Relaxed structures from a DFT study of one Hf atom on free-standing monolayer 1H-MoS2 with two neighbouring empty S columns

They can include metastable forms and reference structures, such as a clean host or a free molecule. Learned potentials proposed many of the starting structures, and made any amorphous part.

A slab (HfMo27S50, net moment 2 μB), relaxed in r2SCAN+rVV10:
78
Lattice="14.2758 8.2421 0 -14.2758 8.2421 0 0 0 17" pbc="T T F"
S -2.338 4.17 6.778
S 10.331 9.579 6.807
S -2.22 15.184 6.814
S 0.754 4.026 6.869
S -5.564 4.113 6.87
S 3.941 4.064 6.907
S 7.145 4.124 6.906
S 2.386 6.831 6.893
S -10.436 6.885 6.913
S -7.178 6.877 6.893
S -3.976 6.891 6.864
S -0.779 6.877 6.867
S 5.568 6.856 6.908
S 8.793 6.883 6.904
S -12.053 9.447 6.883
S -8.77 9.604 6.909
S -5.56 9.633 6.894
S -2.364 9.647 6.873
S 0.807 9.622 6.877
S 3.965 9.616 6.895
S 7.153 9.612 6.896
S -3.919 12.394 6.889
S -0.722 12.448 6.866
S 2.335 12.443 6.868
S 5.527 12.368 6.898
Mo -2.376 2.305 8.277
Mo -0.545 15.854 8.3
Mo 0.687 2.166 8.407
Mo -7.149 5.037 8.439
Mo -3.958 5.033 8.391
Mo -0.792 5.01 8.394
Mo 2.351 4.979 8.441
Mo -5.563 7.788 8.436
Mo -2.373 7.798 8.418
Mo 0.801 7.78 8.431
Mo 10.444 7.813 8.414
Mo 8.767 10.525 8.425
Mo -3.945 10.555 8.439
Mo -0.763 10.563 8.425
Mo 2.366 10.557 8.433
Mo -5.51 13.293 8.447
Mo -2.296 13.34 8.416
Mo 3.919 13.301 8.446
Mo 0.801 13.446 8.4
Mo 5.543 5.015 8.457
Mo -12.076 7.687 8.461
Mo -8.775 7.784 8.458
Mo 3.966 7.773 8.451
Mo 7.18 7.783 8.453
Mo -10.385 10.47 8.454
Mo -7.155 10.531 8.454
Mo 5.555 10.531 8.451
S -2.351 4.043 9.921
S 0.718 3.991 9.974
S -5.531 4.122 9.966
S 3.926 4.073 9.996
S -0.794 6.85 9.961
S 2.367 6.832 9.991
S -10.434 6.877 10.01
S -7.16 6.87 9.996
S -3.956 6.858 9.966
S 5.568 6.862 10.002
S 8.827 6.895 9.979
S -12.099 9.495 10.026
S -8.771 9.609 10.003
S -5.544 9.623 9.991
S -2.352 9.636 9.981
S 0.799 9.623 9.982
S 3.952 9.625 9.996
S 7.176 9.621 9.995
S 10.483 9.613 9.992
S -7.121 12.369 10.003
S -3.896 12.402 9.982
S 2.303 12.448 9.978
S 5.533 12.373 9.995
S -0.709 12.457 9.965
S -2.069 15.219 10.012
Hf -1.095 1.122 10.222

A slab (HfMo27S50), relaxed in r2SCAN+rVV10:
78
Lattice="14.2758 8.2421 0 -14.2758 8.2421 0 0 0 17" pbc="T T F"
S 12.041 6.966 6.813
S -0.812 12.397 6.807
S 2.445 12.372 6.779
S 2.156 1.319 6.884
S -2.33 4.039 6.869
S 0.747 4 6.914
S -5.537 4.127 6.877
S 3.935 4.084 6.91
S -0.799 6.842 6.899
S 2.369 6.826 6.894
S 5.565 6.85 6.895
S -10.411 6.879 6.869
S -7.165 6.89 6.894
S -3.963 6.865 6.896
S 8.776 6.89 6.89
S -8.784 9.62 6.908
S -5.552 9.633 6.909
S -2.373 9.627 6.897
S 0.782 9.606 6.87
S 3.982 9.593 6.865
S 7.175 9.61 6.874
S 10.422 9.632 6.866
S -7.13 12.364 6.907
S -3.917 12.412 6.904
S 5.568 12.368 6.867
Mo 13.459 8.082 8.299
Mo 0.81 13.272 8.278
Mo -2.228 2.209 8.401
Mo -7.136 5.042 8.431
Mo -3.947 5.009 8.434
Mo -0.795 4.983 8.447
Mo 8.759 5.063 8.448
Mo -12.055 7.751 8.407
Mo -8.786 7.785 8.441
Mo 0.79 7.771 8.44
Mo 3.965 7.769 8.437
Mo 7.171 7.787 8.439
Mo 10.407 7.823 8.416
Mo 2.382 10.537 8.391
Mo 5.57 10.527 8.418
Mo 8.769 10.539 8.426
Mo -0.776 10.569 8.426
Mo 3.944 13.29 8.395
Mo -2.286 13.377 8.414
Mo 0.62 2.179 8.462
Mo 3.877 2.252 8.455
Mo 2.356 4.99 8.459
Mo 5.545 5.019 8.455
Mo -5.558 7.787 8.451
Mo -2.376 7.784 8.451
Mo -7.159 10.532 8.458
Mo -3.943 10.565 8.453
S 2.327 12.425 9.921
S 2.174 1.255 10.027
S -2.342 4.01 9.978
S 0.741 4.006 10.011
S -5.541 4.119 9.983
S 3.938 4.081 10.004
S 7.153 4.129 10.003
S -3.962 6.849 9.997
S -0.792 6.844 9.996
S 2.372 6.846 9.997
S -10.458 6.865 9.974
S -7.174 6.873 9.992
S 5.564 6.868 9.992
S 8.795 6.906 9.982
S 12.147 7.079 10.013
S -8.784 9.603 9.996
S -5.547 9.63 10.003
S -2.353 9.643 9.995
S 0.806 9.631 9.966
S 3.963 9.626 9.967
S 7.171 9.626 9.982
S 10.435 9.638 9.965
S -3.889 12.436 9.979
S 5.537 12.369 9.961
S -0.707 12.511 9.993
Hf 0.425 14.973 10.221

A slab (HfMo27S50), relaxed in r2SCAN+rVV10:
78
Lattice="14.2758 8.2421 0 -14.2758 8.2421 0 0 0 17" pbc="T T F"
S 0.739 4.03 6.742
S 3.984 4.128 6.713
S -2.297 4.152 6.712
S -10.433 6.893 6.73
S -7.152 6.89 6.741
S -8.73 9.651 6.698
S 2.242 1.343 6.758
S -5.541 4.132 6.756
S 7.181 4.157 6.761
S -3.944 6.878 6.76
S -0.764 6.867 6.783
S 2.392 6.853 6.769
S 5.594 6.898 6.768
S 8.84 6.912 6.8
S -5.526 9.64 6.756
S -2.348 9.635 6.776
S 0.813 9.63 6.785
S 3.962 9.642 6.772
S 7.161 9.642 6.771
S 10.381 9.599 6.753
S -3.897 12.402 6.784
S -0.744 12.425 6.79
S 5.515 12.397 6.772
S 2.316 12.457 6.783
S -2.126 15.2 6.814
Mo 3.95 2.292 8.224
Mo 0.682 2.21 8.306
Mo -2.347 2.324 8.253
Mo -3.942 5.035 8.305
Mo -0.764 5.014 8.328
Mo 2.385 4.982 8.296
Mo 5.57 5.049 8.303
Mo -7.149 5.065 8.303
Mo -8.77 7.825 8.269
Mo -5.55 7.798 8.302
Mo -2.36 7.792 8.327
Mo 0.818 7.782 8.331
Mo 3.984 7.793 8.321
Mo 7.195 7.808 8.327
Mo -11.986 7.852 8.3
Mo -7.136 10.549 8.295
Mo -0.765 10.545 8.342
Mo -3.939 10.551 8.328
Mo 2.378 10.569 8.331
Mo 5.552 10.557 8.323
Mo 8.751 10.559 8.318
Mo -5.495 13.306 8.329
Mo 3.914 13.34 8.325
Mo 0.726 13.415 8.348
Mo 10.444 7.829 8.361
Mo -2.322 13.317 8.361
Mo -0.473 15.68 8.419
S 3.957 4.065 9.822
S -7.176 6.91 9.838
S -10.4 6.979 9.84
S -8.788 9.635 9.811
S 0.814 3.979 9.861
S -2.328 4.065 9.873
S 7.158 4.136 9.857
S -5.551 4.156 9.853
S 2.405 6.825 9.863
S -3.963 6.868 9.863
S -0.768 6.861 9.879
S 5.584 6.878 9.866
S 8.806 6.901 9.88
S -5.557 9.627 9.858
S -2.359 9.624 9.89
S 0.822 9.62 9.887
S 3.969 9.637 9.879
S 7.157 9.646 9.873
S 10.384 9.658 9.913
S -3.932 12.375 9.89
S -0.736 12.409 9.912
S 5.53 12.409 9.862
S 2.318 12.465 9.881
S -2.184 15.133 10.046
S -13.319 8.721 10.103
Hf -1.379 1.012 10.302

A slab (HfMo27S50, net moment 2 μB), relaxed in r2SCAN+rVV10:
78
Lattice="14.2758 8.2421 0 -14.2758 8.2421 0 0 0 17" pbc="T T F"
S 10.31 9.616 6.732
S 0.743 3.998 6.787
S 3.97 4.11 6.789
S -5.54 4.171 6.823
S -2.327 4.198 6.762
S 7.17 4.164 6.83
S -7.117 6.905 6.823
S -3.922 6.922 6.838
S 5.554 6.898 6.842
S 8.76 6.905 6.828
S 12.022 6.978 6.809
S -11.971 9.53 6.756
S -8.714 9.652 6.777
S -5.5 9.673 6.84
S 7.134 9.662 6.84
S 2.382 6.848 6.862
S -10.408 6.887 6.864
S -0.752 6.877 6.865
S -2.316 9.682 6.877
S 0.823 9.668 6.896
S 3.957 9.66 6.885
S -3.87 12.441 6.871
S 5.525 12.416 6.886
S -0.682 12.513 6.926
S 2.369 12.491 6.926
Mo -2.373 2.323 8.213
Mo 0.747 2.139 8.281
Mo 10.377 7.855 8.342
Mo 13.579 7.94 8.33
Mo -10.35 10.504 8.288
Mo 2.364 4.942 8.366
Mo -0.754 4.977 8.375
Mo 5.556 5.044 8.377
Mo -7.121 5.084 8.396
Mo -3.932 5.066 8.368
Mo 8.767 5.085 8.39
Mo -8.727 7.83 8.357
Mo -5.522 7.829 8.386
Mo -2.338 7.814 8.412
Mo 0.819 7.791 8.423
Mo 3.97 7.788 8.415
Mo 7.162 7.817 8.386
Mo -11.846 7.909 8.445
Mo -7.126 10.57 8.369
Mo -3.918 10.593 8.415
Mo 5.564 10.57 8.424
Mo 8.759 10.575 8.36
Mo -2.286 13.399 8.432
Mo -0.746 10.607 8.45
Mo 2.391 10.594 8.456
Mo 0.858 13.444 8.51
Mo 3.96 13.352 8.471
S 0.803 3.822 9.938
S -2.314 4.033 9.902
S 3.934 4.035 9.893
S -5.517 4.158 9.923
S 7.157 4.153 9.931
S -0.757 6.828 9.947
S 2.387 6.794 9.943
S -7.128 6.931 9.928
S -3.938 6.889 9.943
S 5.573 6.871 9.945
S 8.784 6.929 9.916
S -8.783 9.654 9.885
S -5.54 9.665 9.94
S 7.186 9.65 9.941
S 10.43 9.677 9.908
S -10.294 7.028 9.99
S 12.018 7.093 9.98
S 0.818 9.635 9.991
S 3.984 9.63 9.98
S -2.345 9.657 9.977
S -3.909 12.446 9.956
S 2.383 12.444 10.039
S 5.586 12.413 9.981
S -0.73 12.466 10.013
S 0.811 15.416 9.978
Hf -1.155 1.244 10.268

A slab (HfMo27S50, net moment 2 μB), relaxed in r2SCAN+rVV10:
78
Lattice="14.2758 8.2421 0 -14.2758 8.2421 0 0 0 17" pbc="T T F"
S 2.176 1.303 6.762
S 3.944 4.203 6.844
S -8.642 9.6 6.795
S 0.736 4.079 6.902
S 7.178 4.181 6.929
S -10.332 6.863 6.895
S -7.081 6.872 6.933
S -2.32 4.056 6.991
S -5.522 4.151 6.983
S -3.9 6.88 6.995
S -0.771 6.854 7.037
S 2.363 6.887 6.999
S 5.554 6.919 6.97
S 8.78 6.928 6.971
S 12.129 7.016 7.015
S -5.473 9.658 6.955
S -2.313 9.665 7.035
S 3.947 9.675 7.03
S 7.15 9.665 6.989
S 10.425 9.659 6.955
S 5.522 12.405 7.013
S -3.862 12.45 7.015
S 0.809 9.666 7.057
S -0.707 12.507 7.078
S 2.32 12.496 7.079
Mo -10.314 10.519 8.248
Mo 0.581 2.149 8.314
Mo -12.03 7.783 8.322
Mo -8.713 7.835 8.411
Mo -7.129 10.565 8.444
Mo -2.239 2.22 8.509
Mo -3.929 5.033 8.547
Mo 2.355 4.968 8.472
Mo 5.543 5.04 8.471
Mo -7.126 5.073 8.528
Mo 8.761 5.091 8.516
Mo -5.518 7.813 8.51
Mo 3.964 7.798 8.55
Mo 7.162 7.819 8.526
Mo 10.392 7.857 8.522
Mo 8.768 10.567 8.529
Mo -0.76 4.96 8.557
Mo -2.345 7.799 8.579
Mo 0.805 7.79 8.584
Mo 13.487 8.051 8.601
Mo -3.924 10.59 8.55
Mo -0.756 10.604 8.611
Mo 2.38 10.601 8.609
Mo 5.56 10.574 8.566
Mo -2.29 13.395 8.603
Mo 3.941 13.373 8.569
Mo 0.797 13.456 8.667
S -8.813 9.657 9.932
S 3.911 3.976 9.967
S 7.137 4.137 10.021
S -7.158 6.938 10.031
S -10.404 7.126 9.99
S -5.567 9.663 10.048
S 0.836 3.77 10.05
S -2.32 4.017 10.09
S -5.537 4.148 10.087
S -0.765 6.819 10.123
S 2.389 6.79 10.081
S -3.956 6.879 10.1
S 5.565 6.851 10.064
S 8.769 6.922 10.067
S 11.986 7.075 10.145
S 3.982 9.635 10.125
S 7.177 9.646 10.091
S -2.366 9.655 10.13
S 10.42 9.665 10.069
S -3.938 12.441 10.101
S 5.554 12.437 10.104
Hf 2.336 1.364 10.238
S 0.81 9.638 10.152
S -0.756 12.467 10.184
S 2.372 12.471 10.169
S 0.8 15.485 10.15

A slab (HfMo27S50), relaxed in r2SCAN+rVV10:
78
Lattice="14.2758 8.2421 0 -14.2758 8.2421 0 0 0 17" pbc="T T F"
S 0.846 4.01 6.816
S 3.959 4.179 6.75
S 2.399 6.865 6.842
S 5.595 6.893 6.825
S 8.771 6.916 6.827
S 12.019 7.064 6.823
S -13.477 8.558 6.811
S -8.644 9.613 6.81
S 0.831 9.628 6.846
S 4.01 9.625 6.841
S -5.468 9.657 6.842
S -2.302 9.653 6.841
S 7.173 9.656 6.845
S 10.36 9.656 6.821
S -7.062 12.389 6.822
S -3.845 12.45 6.844
S 2.455 12.378 6.832
S -0.661 12.511 6.847
S -2.304 4.036 6.86
S -5.517 4.166 6.865
S -0.759 6.826 6.861
S -10.467 6.938 6.912
S -7.152 6.916 6.871
S -3.925 6.882 6.851
S 5.572 12.405 6.866
Mo -10.176 10.601 8.292
Mo -2.36 2.157 8.412
Mo 0.968 2.241 8.389
Mo -3.912 5.047 8.409
Mo -0.727 4.959 8.406
Mo 2.408 5.001 8.375
Mo 5.591 5.047 8.353
Mo -7.116 5.08 8.417
Mo 8.797 5.09 8.379
Mo -12.29 7.313 8.433
Mo -5.515 7.821 8.405
Mo -2.333 7.801 8.399
Mo 0.821 7.783 8.397
Mo 4.003 7.786 8.388
Mo 7.175 7.81 8.39
Mo 10.344 7.841 8.398
Mo -8.743 7.852 8.429
Mo 13.273 8.339 8.418
Mo 2.423 10.518 8.403
Mo -7.063 10.572 8.384
Mo -3.876 10.591 8.389
Mo -0.721 10.597 8.389
Mo 5.585 10.552 8.411
Mo 8.748 10.571 8.41
Mo 1.006 13.344 8.403
Mo 3.983 13.298 8.432
Mo -2.249 13.416 8.386
S 3.99 4.072 9.925
S 7.204 4.167 9.919
S -0.756 6.834 9.94
S 2.41 6.85 9.93
S 5.588 6.861 9.932
S 8.764 6.902 9.948
S 0.821 9.627 9.949
S -5.469 9.673 9.943
S -2.302 9.665 9.942
S -3.852 12.452 9.919
S -0.665 12.51 9.941
S -2.304 4.032 9.955
S 0.862 4.015 9.975
S -5.511 4.162 9.96
S -7.13 6.921 9.96
S -3.918 6.891 9.958
S 12.006 7.02 9.954
S 4.003 9.606 9.961
S 7.173 9.634 9.961
S 10.354 9.637 9.993
S -8.688 9.663 9.99
S 2.428 12.368 9.999
S 5.589 12.383 9.972
S 0.658 0.43 10.126
S -10.405 6.909 10.077
Hf -11.228 9.234 10.25

A slab (HfMo27S50, net moment 2 μB), relaxed in r2SCAN+rVV10:
78
Lattice="14.2758 8.2421 0 -14.2758 8.2421 0 0 0 17" pbc="T T F"
S 3.997 4.226 6.734
S -8.669 9.592 6.74
S 0.798 3.951 6.825
S -2.322 4.064 6.845
S -5.509 4.173 6.834
S 2.39 6.837 6.822
S -10.465 6.908 6.831
S -7.15 6.907 6.835
S -3.928 6.886 6.83
S 5.618 6.915 6.793
S 8.803 6.925 6.803
S 12.051 7.07 6.776
S -13.425 8.669 6.761
S 0.824 9.616 6.82
S 4.009 9.615 6.804
S -5.475 9.65 6.807
S -2.309 9.651 6.816
S 7.192 9.66 6.808
S 10.386 9.666 6.791
S -7.058 12.4 6.793
S -3.838 12.45 6.812
S 2.457 12.375 6.777
S 5.593 12.388 6.816
S -0.651 12.506 6.812
S -0.772 6.81 6.851
Mo 4.118 2.426 8.235
Mo 5.617 5.081 8.329
Mo 8.811 5.09 8.346
Mo -7.092 10.546 8.331
Mo -2.237 13.425 8.349
Mo -2.348 2.23 8.381
Mo 0.586 2.182 8.378
Mo -0.748 4.954 8.412
Mo 2.417 4.984 8.364
Mo -7.117 5.068 8.379
Mo -3.925 5.061 8.4
Mo -12.25 7.29 8.386
Mo -8.784 7.843 8.355
Mo -5.522 7.822 8.372
Mo -2.343 7.804 8.384
Mo 0.816 7.77 8.376
Mo 4.008 7.782 8.357
Mo 7.202 7.824 8.358
Mo 10.386 7.857 8.368
Mo 13.333 8.327 8.354
Mo 2.426 10.513 8.365
Mo 5.592 10.546 8.369
Mo -3.888 10.591 8.359
Mo -0.724 10.592 8.364
Mo 8.762 10.578 8.376
Mo 4.003 13.284 8.378
Mo 1.033 13.356 8.36
S -5.527 4.164 9.937
S 4.04 4.15 9.925
S -0.767 6.845 9.93
S 2.413 6.843 9.904
S -10.44 6.913 9.925
S -7.163 6.925 9.903
S -3.939 6.907 9.942
S 5.617 6.893 9.903
S 8.796 6.908 9.913
S 12.059 7.03 9.917
S -8.768 9.649 9.891
S 0.825 9.626 9.916
S 4.007 9.606 9.922
S 7.184 9.644 9.927
S -5.503 9.672 9.907
S -2.315 9.674 9.919
S 10.372 9.663 9.949
S -7.06 12.39 9.88
S 5.591 12.378 9.934
S -3.841 12.456 9.884
S -0.654 12.513 9.902
S -2.336 4.064 9.961
S 2.445 12.373 9.955
S 0.843 4.025 10.065
S -13.474 8.486 10.16
Hf 2.423 2.119 10.266

A slab (HfMo27S50, net moment 2 μB), relaxed in r2SCAN+rVV10:
78
Lattice="14.2758 8.2421 0 -14.2758 8.2421 0 0 0 17" pbc="T T F"
Hf 2.437 2.182 6.737
S -13.488 8.629 6.721
S 0.814 4.015 6.938
S -2.345 4.119 7.017
S -10.455 6.936 7.039
S 2.382 12.401 7.044
S -5.534 4.155 7.063
S 4.046 4.17 7.078
S 2.422 6.84 7.09
S -7.189 6.923 7.1
S -3.96 6.912 7.057
S -0.763 6.877 7.056
S 5.641 6.906 7.105
S 8.845 6.917 7.111
S 0.835 9.616 7.075
S 4.01 9.617 7.075
S -8.797 9.654 7.115
S -5.535 9.662 7.097
S -2.333 9.656 7.076
S 7.212 9.65 7.077
S 10.469 9.661 7.061
S -7.062 12.395 7.126
S -3.874 12.414 7.109
S -0.686 12.44 7.081
S 5.556 12.391 7.066
S -2.197 15.167 7.085
Mo 0.324 2.134 8.57
Mo -2.208 2.364 8.583
Mo -0.758 5.01 8.58
Mo 2.424 4.985 8.631
Mo -7.137 5.065 8.617
Mo -3.942 5.074 8.603
Mo -12.235 7.477 8.574
Mo -8.818 7.841 8.646
Mo -5.547 7.818 8.629
Mo -2.348 7.802 8.614
Mo 0.826 7.77 8.62
Mo 4.015 7.788 8.641
Mo 7.233 7.834 8.647
Mo 10.468 7.861 8.634
Mo 2.42 10.538 8.624
Mo -3.912 10.567 8.644
Mo -0.729 10.556 8.63
Mo 5.594 10.556 8.626
Mo 8.806 10.574 8.622
Mo -2.253 13.328 8.648
Mo 3.943 13.318 8.607
Mo 0.909 13.369 8.617
Mo -0.495 15.998 8.585
Mo 5.626 5.09 8.677
Mo -7.117 10.548 8.676
Mo -5.458 13.322 8.663
Mo 4.105 2.433 8.775
S 0.767 3.918 10.128
S -2.325 4.119 10.152
S -5.52 4.164 10.161
S -0.765 6.832 10.155
S 2.397 6.834 10.175
S -10.519 6.935 10.171
S -7.178 6.899 10.162
S -3.944 6.892 10.171
S 5.636 6.932 10.207
S 8.86 6.94 10.189
S -5.503 9.637 10.198
S -2.32 9.632 10.184
S 0.838 9.609 10.174
S 4.007 9.632 10.186
S 7.216 9.673 10.186
S 10.483 9.687 10.163
S -7.064 12.403 10.216
S -3.859 12.407 10.201
S -0.667 12.439 10.185
S 2.387 12.409 10.19
S 5.549 12.405 10.168
S -2.133 15.22 10.176
S 0.9 0.566 10.279
S 4.001 4.239 10.272
S -8.69 9.58 10.275

A slab (HfMo27S50, net moment 2 μB), relaxed in r2SCAN+rVV10:
78
Lattice="14.2758 8.2421 0 -14.2758 8.2421 0 0 0 17" pbc="T T F"
S -2.291 15.157 6.804
S -2.356 4.229 6.933
S 5.575 6.844 6.947
S 8.809 6.931 6.945
S 4.019 9.586 6.94
S 7.212 9.627 6.939
S 10.484 9.731 6.937
S 2.512 12.361 6.887
S 3.879 4.041 6.971
S 0.671 4.093 6.975
S 7.14 4.141 6.958
S -5.532 4.17 6.961
S -10.419 6.821 6.992
S 2.366 6.837 6.966
S -7.183 6.917 6.984
S -3.982 6.956 6.967
S -0.812 6.961 6.966
S -8.859 9.62 6.981
S 0.803 9.642 6.961
S -5.571 9.68 6.973
S -2.349 9.706 6.977
S -3.896 12.436 6.965
S -0.681 12.439 6.966
S 5.6 12.36 6.967
S 1.696 1.041 7.202
Hf 13.717 8.041 8.165
Mo 3.793 2.212 8.486
Mo -2.21 2.507 8.51
Mo 2.332 4.997 8.524
Mo 5.529 5.012 8.502
Mo -7.122 5.061 8.522
Mo -3.976 5.121 8.519
Mo 8.773 5.091 8.497
Mo -0.831 5.161 8.548
Mo -8.804 7.792 8.541
Mo -5.575 7.849 8.526
Mo 0.797 7.814 8.521
Mo 3.988 7.759 8.5
Mo 7.191 7.795 8.49
Mo -2.388 7.876 8.531
Mo 10.456 7.898 8.455
Mo 2.434 10.509 8.49
Mo 5.612 10.511 8.502
Mo -7.189 10.558 8.516
Mo -3.951 10.612 8.52
Mo -0.738 10.597 8.537
Mo 8.8 10.572 8.496
Mo 0.984 13.228 8.504
Mo 4.011 13.236 8.543
Mo -2.269 13.37 8.501
Mo 0.3 2.492 8.645
Mo -11.965 7.431 8.669
S 3.898 4.021 10.029
S 7.147 4.158 10.047
S 5.584 6.851 10.044
S 8.836 6.947 10.015
S 12.089 7.031 10.018
S -8.863 9.64 10.037
S 7.218 9.614 10.049
S 10.483 9.706 10.034
S -3.902 12.463 10.048
S -5.527 4.151 10.065
S -2.376 4.213 10.114
S -7.163 6.91 10.077
S -3.985 6.948 10.082
S 2.391 6.851 10.061
S -0.808 6.982 10.1
S 0.841 9.639 10.066
S 4.017 9.585 10.052
S -5.577 9.689 10.068
S -2.366 9.709 10.082
S 2.444 12.309 10.093
S 5.616 12.324 10.08
S 0.977 0.633 10.196
S 0.685 4.182 10.189
S -10.329 6.807 10.19
S -0.717 12.498 10.161
Mo 0.175 14.871 10.173

A slab (HfMo27S50), relaxed in r2SCAN+rVV10:
78
Lattice="14.2758 8.2421 0 -14.2758 8.2421 0 0 0 17" pbc="T T F"
S -2.294 15.157 6.807
S -2.355 4.231 6.936
S 5.574 6.843 6.949
S 8.808 6.931 6.948
S 4.019 9.585 6.942
S 7.212 9.627 6.942
S 10.486 9.731 6.942
S 2.513 12.361 6.888
S 3.878 4.041 6.974
S 0.669 4.092 6.978
S 7.139 4.14 6.96
S -5.531 4.17 6.964
S -10.422 6.821 6.995
S 2.365 6.835 6.969
S -7.184 6.916 6.988
S -3.982 6.955 6.971
S -0.812 6.961 6.969
S -8.86 9.619 6.983
S 0.803 9.641 6.964
S -5.572 9.679 6.975
S -2.35 9.705 6.979
S -3.896 12.435 6.967
S -0.68 12.439 6.969
S 5.6 12.36 6.969
S 1.692 1.037 7.205
Hf 13.72 8.039 8.166
Mo 3.793 2.211 8.488
Mo -2.206 2.512 8.515
Mo 2.33 4.996 8.526
Mo 5.528 5.011 8.504
Mo -7.122 5.06 8.525
Mo -3.976 5.121 8.523
Mo 8.772 5.09 8.499
Mo -8.805 7.791 8.544
Mo -5.577 7.848 8.529
Mo 0.797 7.814 8.524
Mo 3.987 7.758 8.502
Mo 7.191 7.794 8.492
Mo -2.389 7.876 8.534
Mo 10.455 7.896 8.459
Mo 2.435 10.508 8.492
Mo 5.612 10.51 8.505
Mo -7.19 10.557 8.518
Mo -3.952 10.612 8.523
Mo -0.739 10.597 8.54
Mo 8.801 10.571 8.5
Mo 0.986 13.227 8.508
Mo 4.01 13.235 8.546
Mo -2.269 13.37 8.503
Mo 0.298 2.494 8.648
Mo -0.831 5.162 8.552
Mo -11.967 7.429 8.673
S 3.898 4.02 10.032
S 7.146 4.157 10.049
S 5.584 6.85 10.046
S 8.834 6.946 10.017
S 12.087 7.03 10.018
S -8.864 9.639 10.039
S 10.484 9.706 10.036
S -5.527 4.15 10.069
S -2.376 4.215 10.12
S -7.164 6.909 10.08
S -3.986 6.948 10.085
S 2.391 6.85 10.064
S -0.808 6.983 10.104
S 0.841 9.639 10.069
S 4.016 9.584 10.054
S 7.218 9.614 10.052
S -5.577 9.689 10.071
S -2.366 9.709 10.085
S 2.445 12.307 10.096
S 5.616 12.323 10.083
S -3.903 12.462 10.05
S 0.973 0.633 10.193
S 0.685 4.181 10.193
S -10.331 6.806 10.193
S -0.716 12.498 10.163
Mo 0.176 14.871 10.173
